Relaxed structures from a DFT study of interstitial H near the interface of amorphous Hf0.5Zr0.5O2 on amorphous SiO2

They can include metastable forms and reference structures, such as a clean host or a free molecule. Learned potentials proposed many of the starting structures, and made any amorphous part.

A periodic cell (HHf20O150Si35Zr20, charge +1), relaxed in HSE06:
226
Lattice="11 0 0 0 11 0 0 0 24.4819" pbc="T T T"
O 7.037 3.696 0.097
Hf 8.011 7.367 0.14
Si 8.002 2.387 0.206
Zr 3.286 10.762 0.254
O 0.771 8.681 0.505
O 1.178 3.293 0.57
Hf 4.315 7.591 0.923
O 7.045 1.266 0.957
O 9.305 2.818 1.111
Zr 10.598 4.664 1.157
O 6.227 8.017 1.238
O 1.581 0.247 1.333
Hf 10.79 10.295 1.288
O 9.021 8.736 1.414
O 8.695 5.857 1.493
Zr 7.277 10.107 1.496
O 3.967 0.893 1.9
O 3.423 9.274 1.907
O 9.08 0.158 2.02
Zr 2.214 2.126 2.089
O 0.629 5.913 2.331
O 4.208 3.361 2.526
O 3.411 6.701 2.5
Hf 5.672 1.953 2.725
O 5.837 10.818 2.939
O 0.229 1.602 3.024
O 7.392 3.003 3.006
O 0.204 9.092 2.978
Hf 9.275 1.916 3.128
O 9.808 4.163 3.249
Hf 7.874 4.976 3.177
Hf 1.625 7.614 3.258
O 7.543 9.172 3.338
O 1.67 3.582 3.449
Zr 9.33 8.286 3.448
Zr 3.702 10.484 3.513
O 5.943 5.482 3.617
Zr 3.945 5.034 3.674
O 2.562 1.048 3.966
O 8.296 6.662 4.308
O 8.207 0.609 4.41
Zr 0.371 5.012 4.388
O 10.912 7.12 4.484
O 2.733 8.764 4.521
O 5.386 1.682 4.678
O 2.183 6.019 4.663
Zr 6.67 10.166 4.865
Hf 1.136 2.031 5.019
O 10.003 2.373 5.225
O 4.667 10.183 5.232
O 3.9 3.899 5.382
O 7.606 4.433 5.434
O 9.287 9.071 5.364
O 6.125 8.213 5.482
O 4.478 6.311 5.588
Zr 6.544 6.254 5.639
O 0.305 0.205 5.681
O 1.283 3.908 5.877
Zr 9.23 0.355 6.125
O 10.157 5.316 6.088
Hf 4.075 8.363 6.082
Zr 9.86 7.328 6.323
Hf 4.474 2.21 6.383
Zr 9.011 3.651 6.585
Hf 2.789 5.18 6.637
O 2.454 1.646 6.662
O 7.304 10.617 6.768
O 8.026 6.78 7.092
O 8.384 1.831 7.198
O 0.533 8.08 7.188
Zr 0.939 10.135 7.205
O 2.878 9.686 7.376
O 4.908 0.575 7.599
O 3.265 7.039 7.552
O 5.934 2.9 7.651
H 6.127 9.084 7.714
O 9.91 10.339 7.791
O 5.227 8.768 7.884
O 3.451 3.71 8.001
O 0.067 3.037 8.118
O 1.286 5.556 8.058
O 5.811 5.764 8.224
Zr 6.794 1.024 8.31
O 8.822 4.262 8.513
Zr 1.869 2.269 8.571
O 1.028 0.415 8.73
Hf 1.707 7.439 8.851
Hf 7.795 6.03 9.003
Hf 4.028 10.425 9.05
Hf 5.136 4.008 9.326
Zr 10.851 4.648 9.283
O 9.8 6.519 9.286
Hf 4.905 7.34 9.458
O 3.384 1.309 9.614
O 6.076 10.421 9.636
O 8.454 1.123 9.706
O 3.266 8.544 9.664
O 0.469 8.923 9.691
O 6.935 7.629 9.829
Zr 10.172 10.784 9.78
O 6 2.209 10.12
O 3.819 5.806 10.058
O 6.919 4.617 10.262
O 1.419 3.573 10.374
O 1.111 6.282 10.536
Hf 8.005 2.9 10.667
O 9.089 9.284 10.72
O 9.859 3.714 10.947
Zr 10.434 7.658 10.983
O 10.907 0.952 11.121
O 4.018 3.652 11.105
Zr 7.084 9.362 11.084
O 5.125 8.31 11.382
O 3.935 10.593 11.354
Hf 4.205 1.69 11.524
Hf 2.598 5.071 11.559
Hf 0.29 2.649 11.968
O 8.95 6.648 11.954
O 7.336 10.903 12.225
Si 4.205 9.305 12.298
O 2.384 1.901 12.446
O 7.903 2.418 12.528
O 0.387 7.805 12.665
O 5.47 1.591 13.005
Si 7.028 1.194 13.146
O 1.022 4.36 13.073
O 3.48 5.909 13.114
O 7.273 8.208 13.072
O 2.937 8.716 13.099
Si 8.397 7.04 13.398
O 5.239 9.736 13.498
O 0.307 1.916 13.833
Si 1.829 1.427 13.935
O 1.936 10.855 14.063
O 7.709 5.846 14.228
Si 0.074 7.58 14.225
Si 6.18 8.661 14.246
O 9.648 4.173 14.378
O 9.47 7.772 14.369
Si 0.243 4.561 14.54
Si 4.325 6.045 14.478
O 5.367 7.308 14.502
Si 2.3 9.361 14.461
O 7.469 0.885 14.662
O 5.06 4.613 14.697
O 0.446 6.135 14.794
O 2.772 2.139 15.008
O 0.97 8.652 15.013
Si 8.392 4.768 15.238
O 7.065 9.367 15.396
O 3.378 9.338 15.657
O 7.214 3.804 15.824
O 0.699 3.863 15.918
O 3.49 6.304 15.857
Si 7.674 10.835 15.851
Si 5.599 3.904 16.058
O 4.934 2.453 16.357
O 9.214 10.896 16.365
Si 3.389 1.999 16.494
O 9.08 5.489 16.504
O 3.101 0.52 17.042
O 0.305 1.433 16.957
O 6.825 0.266 17.143
Si 0.893 2.943 17.228
Si 3.357 9.946 17.154
O 5.076 4.814 17.31
Si 4.223 6.203 17.307
O 2.495 2.93 17.473
Si 10.014 0.651 17.565
O 5.348 7.335 17.558
O 4.771 9.821 17.838
Si 8.93 5.718 18.087
O 2.367 9.078 18.085
Si 6.172 10.374 18.299
O 9.157 1.794 18.358
O 7.636 6.558 18.4
O 3.119 6.49 18.454
O 0.163 3.46 18.583
O 10.208 6.531 18.618
Si 6.449 7.533 18.724
O 7.022 9.047 18.666
O 10.389 10.57 18.711
O 8.716 4.321 18.852
Si 9.69 3.095 19.175
Si 2.599 7.874 19.154
O 5.992 0.282 19.599
O 1.217 7.571 19.858
Si 10.673 7.218 19.992
O 5.891 7.147 20.196
Si 9.901 10.197 20.211
O 3.622 8.37 20.324
O 9.884 8.592 20.339
O 8.431 10.763 20.548
Si 7.024 0.503 20.799
O 9.663 2.876 20.794
O 7.204 2.085 20.951
O 10.45 6.17 21.217
Si 4.705 7.555 21.212
O 10.922 10.892 21.268
Si 8.358 2.857 21.761
O 3.939 6.269 21.827
O 7.801 4.322 22.137
O 6.329 10.942 22.133
O 5.377 8.485 22.382
Si 0.432 0.33 22.723
O 0.996 1.866 22.717
O 1.025 7.516 22.693
O 5.194 4.215 22.809
Si 10.648 6.602 22.763
O 2.592 4.109 22.909
Si 3.874 5.139 22.998
Si 6.106 9.725 23.128
O 1.727 10.28 23.065
O 8.557 2.07 23.186
Si 6.682 4.622 23.276
O 9.411 7.466 23.274
Si 1.95 2.814 23.642
Si 1.594 8.671 23.624
O 6.766 6.154 23.69
O 10.776 5.376 23.829
O 10.437 0.018 23.928
O 7.474 9.34 23.917
O 3.171 8.607 23.989
O 3.052 1.81 24.286
O 3.921 5.919 24.407
O 5.234 10.279 24.398

A periodic cell (HHf20O150Si35Zr20, net moment 1 μB), relaxed in HSE06:
226
Lattice="11 0 0 0 11 0 0 0 24.4819" pbc="T T T"
O 7.034 3.665 0.072
Si 7.996 2.359 0.195
Hf 8.05 7.343 0.17
Zr 3.294 10.743 0.263
O 0.788 8.648 0.499
O 1.207 3.247 0.563
Hf 4.336 7.578 0.917
O 7.053 1.24 0.961
O 9.315 2.772 1.08
Zr 10.611 4.646 1.132
O 6.248 7.989 1.236
O 1.567 0.245 1.282
Hf 10.781 10.26 1.263
O 9.047 8.715 1.409
O 8.711 5.786 1.452
Zr 7.283 10.069 1.508
O 3.957 0.868 1.917
O 3.42 9.248 1.907
O 9.088 0.123 2.026
Zr 2.205 2.083 2.104
O 0.696 5.841 2.264
O 4.221 3.35 2.538
O 3.451 6.678 2.485
Hf 5.679 1.937 2.742
O 0.216 1.549 3.036
O 7.384 3.034 2.976
O 0.275 9.158 2.989
O 5.832 10.793 2.957
Hf 9.27 1.925 3.085
O 9.827 4.134 3.213
Hf 7.911 4.999 3.2
Hf 1.668 7.613 3.237
O 7.535 9.143 3.324
O 1.659 3.511 3.454
Zr 3.706 10.44 3.544
O 5.973 5.506 3.619
Zr 9.404 8.43 3.555
Zr 3.997 5.033 3.682
O 2.534 0.985 3.983
Zr 0.411 4.98 4.335
O 8.158 0.667 4.363
O 8.339 6.675 4.357
O 10.989 7.082 4.37
O 2.771 8.727 4.516
O 2.229 5.969 4.634
O 5.364 1.693 4.682
Zr 6.68 10.119 4.88
Hf 1.112 1.985 5.03
O 9.98 2.357 5.209
O 4.678 10.178 5.266
O 3.919 3.903 5.391
O 7.62 4.418 5.424
O 9.183 9.268 5.434
O 6.155 8.198 5.501
O 4.505 6.306 5.633
Zr 6.556 6.238 5.668
O 0.259 0.197 5.815
O 1.298 3.866 5.863
Zr 9.178 0.441 6.043
O 10.189 5.238 6.019
Zr 9.793 7.275 6.118
Hf 4.138 8.364 6.172
Hf 4.462 2.208 6.39
Zr 9.027 3.671 6.609
Hf 2.758 5.168 6.616
O 2.44 1.641 6.67
O 7.276 10.727 6.734
O 8.025 6.717 7.103
O 0.418 8.059 7.161
O 8.413 1.854 7.251
Zr 0.829 10.05 7.325
O 2.748 9.747 7.417
O 3.12 7.041 7.471
O 4.881 0.593 7.631
O 5.926 2.91 7.647
H 8.945 9.566 7.787
O 9.618 10.247 7.879
O 3.427 3.695 8.002
O 5.064 8.75 7.956
O 0.027 3.079 8.109
O 1.252 5.514 8.088
O 5.787 5.776 8.221
Zr 6.769 1.025 8.302
Zr 1.826 2.271 8.527
O 8.798 4.271 8.546
O 0.696 0.511 8.708
Hf 1.653 7.416 8.825
Hf 7.782 6.041 9.005
Hf 4.039 10.33 9.022
Hf 5.1 4.036 9.31
Zr 10.819 4.653 9.315
O 9.761 6.497 9.405
Hf 4.906 7.372 9.409
O 3.234 1.222 9.589
O 0.416 8.963 9.62
O 3.176 8.487 9.706
O 6.097 10.452 9.664
O 8.442 1.169 9.764
O 6.94 7.632 9.86
Zr 10.099 10.893 9.941
O 3.795 5.794 10.008
O 5.939 2.218 10.119
O 6.875 4.639 10.277
O 1.383 3.57 10.392
O 1.093 6.304 10.561
Hf 7.945 2.942 10.702
O 9.059 9.294 10.742
O 9.826 3.676 10.987
Zr 10.424 7.693 10.994
O 3.974 3.639 11.075
Zr 7.044 9.369 11.09
O 3.91 10.572 11.334
O 10.86 0.884 11.354
O 5.107 8.312 11.37
Hf 4.165 1.667 11.454
Hf 2.6 5.093 11.514
Hf 0.292 2.678 12.004
O 8.996 6.664 12.03
Si 4.181 9.297 12.285
O 7.35 10.912 12.251
O 2.37 1.897 12.447
O 7.791 2.462 12.559
O 0.364 7.902 12.687
O 5.391 1.54 12.972
Si 6.957 1.193 13.145
O 1.013 4.38 13.076
O 3.486 5.909 13.092
O 7.268 8.213 13.097
O 2.925 8.722 13.115
Si 8.409 7.074 13.448
O 5.227 9.733 13.479
Si 1.837 1.443 13.945
O 0.33 1.976 13.89
O 1.911 10.867 14.085
Si 0.064 7.622 14.239
Si 6.162 8.67 14.248
O 7.72 5.88 14.281
O 9.642 4.169 14.379
O 9.464 7.827 14.425
Si 0.235 4.577 14.538
Si 4.316 6.046 14.462
O 5.351 7.314 14.508
Si 2.297 9.377 14.473
O 7.378 0.914 14.679
O 5.058 4.618 14.697
O 0.416 6.157 14.77
O 2.799 2.141 15.012
O 0.986 8.653 15.055
Si 8.398 4.768 15.252
O 7.028 9.39 15.407
O 3.39 9.368 15.66
O 7.21 3.817 15.839
O 3.47 6.301 15.838
O 0.705 3.906 15.927
Si 7.638 10.861 15.852
Si 5.594 3.917 16.061
O 9.191 10.941 16.336
O 4.937 2.466 16.381
Si 3.39 2.011 16.505
O 9.118 5.447 16.522
O 0.293 1.46 16.949
O 3.096 0.537 17.066
O 6.829 0.275 17.178
Si 0.886 2.968 17.224
Si 3.357 9.963 17.16
O 5.063 4.831 17.307
Si 4.198 6.212 17.291
Si 9.993 0.681 17.545
O 2.488 2.946 17.475
O 5.312 7.354 17.552
O 4.768 9.836 17.847
Si 8.926 5.724 18.09
O 2.366 9.087 18.082
O 9.142 1.828 18.339
O 7.607 6.553 18.326
Si 6.169 10.373 18.32
O 3.088 6.489 18.434
O 0.155 3.48 18.582
O 10.186 6.567 18.614
Si 6.431 7.524 18.705
O 7.011 9.036 18.673
O 10.361 10.593 18.688
O 8.715 4.349 18.896
Si 2.594 7.877 19.145
Si 9.686 3.109 19.18
O 5.98 0.266 19.628
O 1.21 7.59 19.849
Si 10.666 7.237 19.991
O 5.89 7.115 20.176
Si 9.902 10.217 20.199
O 3.633 8.357 20.306
O 9.879 8.613 20.329
O 8.433 10.779 20.545
Si 7.022 0.503 20.818
O 9.666 2.855 20.791
O 7.197 2.089 20.944
O 10.448 6.177 21.198
Si 4.712 7.539 21.201
O 10.942 10.901 21.24
Si 8.361 2.846 21.76
O 3.937 6.259 21.813
O 7.826 4.317 22.133
O 6.345 10.938 22.156
O 5.394 8.479 22.353
Si 0.448 0.31 22.71
O 1.021 1.842 22.709
O 1.04 7.495 22.678
O 5.218 4.218 22.776
Si 10.662 6.58 22.755
O 2.618 4.082 22.904
Si 3.89 5.125 22.987
O 1.733 10.25 23.046
Si 6.124 9.701 23.134
O 8.549 2.039 23.17
Si 6.701 4.62 23.269
O 9.433 7.442 23.278
Si 1.984 2.78 23.64
Si 1.608 8.646 23.617
O 6.788 6.148 23.686
O 10.803 5.334 23.785
O 7.49 9.312 23.912
O 10.436 10.988 23.895
O 3.186 8.586 23.978
O 3.1 1.771 24.247
O 3.943 5.907 24.391
O 5.244 10.236 24.403

A periodic cell (HHf20O150Si35Zr20, charge -1), relaxed in HSE06:
226
Lattice="11 0 0 0 11 0 0 0 24.4819" pbc="T T T"
O 7.033 3.722 0.055
Si 7.971 2.398 0.198
Hf 8.025 7.367 0.162
Zr 3.333 10.787 0.235
O 0.757 8.785 0.54
O 1.203 3.279 0.555
O 6.996 1.297 0.933
Hf 4.307 7.605 0.923
O 9.28 2.822 1.09
Zr 10.6 4.642 1.179
O 6.224 7.996 1.2
O 1.663 0.265 1.281
O 9.017 8.756 1.394
Hf 10.816 10.437 1.403
Zr 7.258 10.115 1.484
O 8.693 5.898 1.555
O 3.992 0.916 1.894
O 3.482 9.3 1.895
O 8.991 0.172 1.98
Zr 2.22 2.108 2.088
O 0.649 5.868 2.311
O 3.418 6.715 2.492
O 4.166 3.392 2.562
Hf 5.649 1.971 2.761
O 0.144 1.375 2.87
O 7.368 3.033 3.002
O 0.198 9.115 2.989
O 5.85 10.827 2.954
Hf 9.24 1.909 3.119
O 9.802 4.136 3.23
Hf 7.889 4.995 3.271
Hf 1.635 7.627 3.294
O 7.514 9.118 3.292
O 1.493 3.442 3.438
Zr 9.321 8.267 3.401
Zr 3.727 10.468 3.532
Zr 4.007 5.09 3.721
O 5.971 5.523 3.673
O 2.526 1.012 3.932
O 8.195 0.606 4.369
Zr 0.368 4.979 4.384
O 8.354 6.668 4.38
O 10.925 7.107 4.432
O 2.752 8.765 4.506
O 2.187 5.98 4.628
O 5.33 1.71 4.684
Zr 6.698 10.091 4.876
Hf 1.142 1.986 5.04
O 10.024 2.358 5.172
O 4.704 10.158 5.231
O 9.255 9.089 5.296
O 3.892 3.902 5.37
O 7.642 4.433 5.467
O 6.163 8.165 5.521
O 4.469 6.309 5.627
O 0.304 0.178 5.679
Zr 6.529 6.222 5.79
O 1.285 3.888 5.859
Zr 9.221 0.356 6.092
O 10.169 5.309 6.063
Hf 4.136 8.386 6.208
Zr 9.828 7.323 6.25
Hf 4.486 2.225 6.44
Zr 9.062 3.619 6.64
Hf 2.766 5.164 6.641
O 2.44 1.655 6.653
O 7.309 10.663 6.71
O 8.072 6.798 7.121
O 0.482 8.046 7.146
O 8.411 1.821 7.18
Zr 0.864 10.104 7.239
O 2.807 9.704 7.351
O 3.164 7.022 7.512
O 4.892 0.57 7.579
O 5.952 2.886 7.687
O 9.858 10.317 7.747
O 3.454 3.702 7.979
O 5.09 8.763 7.965
O 0.011 3.059 8.062
O 1.251 5.512 8.055
O 5.849 5.798 8.119
Zr 6.802 0.908 8.339
O 8.802 4.279 8.535
Zr 1.812 2.231 8.565
O 0.929 0.433 8.723
Hf 1.655 7.413 8.831
Hf 7.806 6.064 9.015
Hf 3.977 10.365 9.012
Hf 5.118 4.024 9.321
Zr 10.829 4.638 9.3
H 8.079 10.072 9.293
O 9.8 6.506 9.353
Hf 4.904 7.398 9.416
O 3.339 1.297 9.564
O 0.395 8.894 9.628
O 8.433 1.332 9.697
O 3.167 8.497 9.701
O 5.905 10.572 9.721
Zr 9.978 10.714 9.78
O 6.954 7.636 9.852
O 3.846 5.784 10.014
O 5.944 2.27 10.178
O 1.391 3.533 10.343
O 6.865 4.692 10.254
O 1.127 6.241 10.516
Hf 7.961 2.983 10.693
Zr 7.168 9.436 10.922
O 9.852 3.729 10.979
Zr 10.464 7.642 11.037
O 10.771 0.934 11.091
O 3.967 3.633 11.085
O 9.254 9.281 11.084
O 5.139 8.386 11.321
O 3.809 10.6 11.375
Hf 4.228 1.657 11.45
Hf 2.599 5.064 11.512
Hf 0.275 2.585 11.929
O 8.999 6.571 11.984
O 7.307 10.923 12.181
Si 4.21 9.326 12.269
O 2.369 1.871 12.404
O 7.842 2.449 12.551
O 0.504 7.656 12.687
O 5.423 1.566 13.007
O 7.302 8.199 13.032
Si 6.988 1.191 13.119
O 0.997 4.328 13.07
O 3.478 5.892 13.084
O 2.977 8.683 13.104
Si 8.421 7.047 13.386
O 5.238 9.743 13.487
O 0.308 1.866 13.812
Si 1.837 1.399 13.889
O 1.961 10.829 14.079
Si 0.117 7.52 14.231
Si 6.2 8.654 14.173
O 7.722 5.879 14.258
O 9.518 7.775 14.342
O 9.627 4.153 14.4
Si 4.331 6.051 14.432
O 5.375 7.304 14.45
Si 2.33 9.329 14.448
Si 0.232 4.52 14.526
O 7.457 0.866 14.636
O 5.065 4.62 14.679
O 0.436 6.083 14.859
O 2.766 2.126 14.977
O 1.007 8.608 15.011
Si 8.389 4.782 15.246
O 7.068 9.338 15.362
O 3.395 9.31 15.665
O 7.208 3.821 15.838
O 3.503 6.318 15.821
Si 7.647 10.81 15.815
O 0.673 3.8 15.907
Si 5.591 3.913 16.039
O 4.93 2.46 16.334
O 9.175 10.868 16.384
Si 3.388 1.991 16.453
O 9.07 5.498 16.525
O 3.138 0.512 17.018
O 0.295 1.38 16.967
O 6.764 0.24 17.093
Si 3.354 9.937 17.145
Si 0.883 2.894 17.212
O 5.051 4.81 17.296
Si 4.234 6.22 17.268
O 2.486 2.896 17.454
O 5.396 7.317 17.51
Si 9.991 0.619 17.57
O 4.74 9.778 17.888
Si 8.937 5.708 18.105
O 2.329 9.104 18.079
Si 6.155 10.359 18.276
O 9.137 1.773 18.353
O 3.14 6.537 18.419
O 7.656 6.55 18.464
O 0.162 3.415 18.576
O 10.219 6.509 18.646
O 7.03 9.045 18.637
Si 6.456 7.532 18.709
O 10.376 10.559 18.735
O 8.724 4.301 18.854
Si 2.594 7.899 19.138
Si 9.688 3.066 19.17
O 5.997 0.281 19.57
O 1.228 7.559 19.856
Si 10.687 7.206 20.016
O 5.861 7.168 20.169
Si 9.895 10.188 20.239
O 3.607 8.403 20.312
O 9.897 8.582 20.357
O 8.411 10.734 20.55
Si 7.013 0.492 20.785
O 9.661 2.847 20.788
O 7.202 2.074 20.925
O 10.486 6.165 21.244
Si 4.684 7.576 21.198
O 10.882 10.899 21.312
Si 8.349 2.845 21.75
O 3.914 6.287 21.795
O 7.8 4.319 22.091
O 6.304 10.935 22.11
O 5.364 8.493 22.365
O 1.011 1.886 22.693
O 1.021 7.538 22.747
Si 0.431 0.355 22.757
O 5.201 4.25 22.758
Si 10.657 6.609 22.797
O 2.597 4.125 22.886
Si 3.874 5.159 22.974
Si 6.123 9.714 23.117
O 1.727 10.303 23.05
O 8.528 2.064 23.172
Si 6.691 4.646 23.237
O 9.409 7.467 23.271
Si 1.975 2.818 23.626
O 6.797 6.175 23.638
Si 1.572 8.719 23.667
O 10.768 5.373 23.846
O 7.493 9.329 23.881
O 10.468 0.095 23.992
O 3.162 8.634 23.994
O 3.106 1.818 24.217
O 3.929 5.937 24.378
O 5.279 10.272 24.398

A periodic cell (HHf20O150Si35Zr20, charge -2, net moment 1 μB), relaxed in HSE06:
226
Lattice="11 0 0 0 11 0 0 0 24.4819" pbc="T T T"
O 7.089 3.644 0.071
Si 8.064 2.321 0.174
Hf 8.045 7.353 0.153
Zr 3.281 10.684 0.297
O 0.773 8.589 0.488
O 1.214 3.256 0.569
O 7.104 1.155 0.807
O 9.375 2.757 1.049
Hf 4.314 7.529 0.976
Zr 10.627 4.655 1.153
O 8.754 5.718 1.242
O 6.233 7.966 1.221
O 1.536 0.181 1.335
Hf 10.771 10.166 1.304
O 9.052 8.679 1.452
Zr 7.362 10.101 1.538
O 3.96 0.803 1.905
O 3.535 9.257 1.898
O 9.138 0.15 2.049
Zr 2.224 2.068 2.111
O 4.123 3.256 2.397
O 0.577 5.896 2.381
O 3.318 6.669 2.501
Hf 5.652 1.889 2.66
O 7.406 2.846 2.784
Hf 7.771 4.852 2.875
O 5.939 10.838 2.931
O 0.214 9.046 3.029
O 0.286 1.685 3.054
Hf 9.324 1.94 3.166
O 9.772 4.15 3.158
O 5.797 5.349 3.306
Hf 1.601 7.568 3.4
O 7.594 9.165 3.355
O 1.783 3.631 3.457
Zr 3.758 4.902 3.567
Zr 3.758 10.432 3.573
Zr 9.371 8.268 3.683
O 8.149 6.59 3.871
O 2.585 1.012 3.978
O 8.306 0.641 4.457
Zr 0.225 5.013 4.473
O 2.803 8.768 4.496
O 5.358 1.764 4.601
O 10.872 7.07 4.617
O 2.12 5.983 4.689
O 7.538 4.297 4.93
Hf 1.165 2.092 5.029
Zr 6.869 10.094 4.96
O 10 2.511 5.226
Zr 6.529 6.195 5.237
O 4.864 10.12 5.179
O 3.911 3.973 5.351
O 4.508 6.356 5.528
O 9.222 9.124 5.482
O 0.343 0.284 5.65
O 6.327 8.159 5.565
O 1.258 3.953 5.898
Zr 9.316 0.544 6.2
O 10.048 5.262 6.2
Hf 4.274 8.368 6.199
Hf 4.534 2.298 6.327
Zr 8.615 3.867 6.548
O 2.541 1.756 6.606
Hf 2.782 5.257 6.629
Zr 9.765 7.276 6.82
O 7.458 10.722 6.83
O 7.567 5.758 6.938
O 3.01 9.828 7.037
Zr 1.071 10.126 7.103
O 8.393 1.977 7.232
O 0.635 8.181 7.294
O 4.966 0.661 7.481
O 3.186 7.08 7.538
O 6.024 2.988 7.597
H 8.236 7.898 7.842
O 10.167 10.629 7.882
O 3.49 3.789 7.98
O 5.104 8.815 7.98
O 1.262 5.545 8.063
Zr 6.814 1.008 8.307
O 0.174 2.863 8.279
Zr 2.014 2.282 8.572
O 8.819 4.198 8.646
O 5.519 5.811 8.596
O 1.703 0.234 8.703
Hf 3.864 10.524 8.822
Hf 7.665 6.077 8.929
Hf 1.704 7.387 9.001
O 9.749 6.532 9.103
Zr 10.832 4.594 9.232
Hf 5.183 3.939 9.313
Hf 4.796 7.522 9.466
O 3.659 1.567 9.607
O 3.085 8.795 9.585
O 5.994 10.546 9.646
O 8.489 1.062 9.72
O 0.37 8.876 9.836
Zr 10.184 10.703 9.862
O 6.829 7.622 9.953
O 6.113 2.245 10.144
O 3.28 6.306 10.175
O 6.952 4.618 10.263
O 1.498 3.6 10.427
Hf 8.097 2.944 10.559
O 0.805 6.152 10.564
O 8.995 9.284 10.736
Zr 10.267 7.564 10.933
O 0.086 0.96 11.011
O 9.934 3.74 10.978
Zr 6.97 9.443 10.984
O 4.07 3.874 11.082
O 4.995 8.51 11.392
Hf 4.275 1.826 11.542
O 3.837 10.816 11.521
Hf 2.506 5.159 11.569
Hf 0.343 2.663 11.923
O 8.802 6.575 11.936
Si 4.106 9.476 12.348
O 7.27 10.873 12.29
O 8.063 2.374 12.445
O 2.453 2.046 12.508
O 0.285 7.73 12.616
O 5.577 1.758 13.011
O 7.143 8.199 13.043
Si 7.107 1.247 13.105
O 0.931 4.4 13.114
O 2.837 8.788 13.094
O 3.392 5.934 13.21
Si 8.255 7.029 13.352
O 5.117 9.797 13.613
O 0.315 1.933 13.811
Si 1.848 1.506 13.941
O 1.96 10.938 14.119
O 7.595 5.836 14.217
Si 10.958 7.59 14.168
Si 6.112 8.701 14.233
O 9.35 7.757 14.31
Si 2.184 9.404 14.448
O 9.588 4.21 14.488
Si 4.271 6.081 14.532
O 7.534 0.95 14.65
Si 0.184 4.611 14.565
O 5.305 7.352 14.565
O 5.018 4.648 14.769
O 0.36 6.19 14.847
O 0.798 8.741 14.92
O 2.752 2.196 15.066
Si 8.309 4.833 15.266
O 7.061 9.402 15.351
O 3.195 9.289 15.703
Si 7.692 10.855 15.798
O 7.181 3.83 15.883
O 0.683 3.908 15.941
O 3.484 6.324 15.952
Si 5.569 3.914 16.102
O 9.232 10.867 16.344
O 4.932 2.449 16.397
Si 3.385 2.009 16.528
O 8.907 5.668 16.514
O 0.314 1.439 16.924
O 6.854 0.27 17.113
O 3.129 0.525 17.077
Si 0.891 2.951 17.215
Si 3.338 9.943 17.159
O 5.042 4.778 17.388
Si 4.269 6.211 17.365
Si 10.033 0.636 17.528
O 2.485 2.931 17.512
O 5.489 7.257 17.556
O 4.814 9.761 17.704
Si 8.933 5.743 18.11
O 2.401 9.147 18.202
Si 6.178 10.361 18.237
O 9.158 1.77 18.312
O 3.218 6.568 18.538
O 0.161 3.437 18.58
O 10.285 6.467 18.592
O 7.747 6.6 18.693
O 7.029 9.053 18.665
O 10.443 10.578 18.686
O 8.713 4.286 18.751
Si 6.489 7.535 18.791
Si 9.678 3.072 19.131
Si 2.628 7.918 19.238
O 5.974 0.266 19.541
O 1.228 7.554 19.862
Si 10.686 7.19 19.976
O 5.831 7.17 20.215
Si 9.927 10.183 20.176
O 9.887 8.574 20.261
O 3.594 8.404 20.453
O 8.449 10.762 20.451
Si 7.028 0.464 20.739
O 9.643 2.865 20.741
O 7.198 2.047 20.912
O 10.444 6.151 21.193
Si 4.689 7.54 21.291
O 10.925 10.848 21.267
Si 8.351 2.827 21.727
O 3.938 6.225 21.857
O 7.792 4.29 22.094
O 6.367 10.848 22.052
O 5.41 8.431 22.436
O 1.033 7.497 22.639
Si 0.434 0.26 22.745
O 0.996 1.799 22.732
O 5.223 4.177 22.811
Si 10.667 6.567 22.754
O 2.627 4.027 22.898
Si 3.889 5.077 23.026
O 8.598 2.041 23.126
Si 6.129 9.708 23.14
O 1.733 10.211 23.059
O 9.425 7.433 23.247
Si 6.713 4.597 23.275
Si 1.609 8.606 23.623
Si 1.966 2.745 23.66
O 6.789 6.127 23.672
O 10.868 5.34 23.779
O 7.491 9.338 23.93
O 10.424 10.919 23.921
O 3.179 8.519 24.004
O 3.062 1.731 24.28
O 5.2 10.311 24.309
O 3.931 5.842 24.435
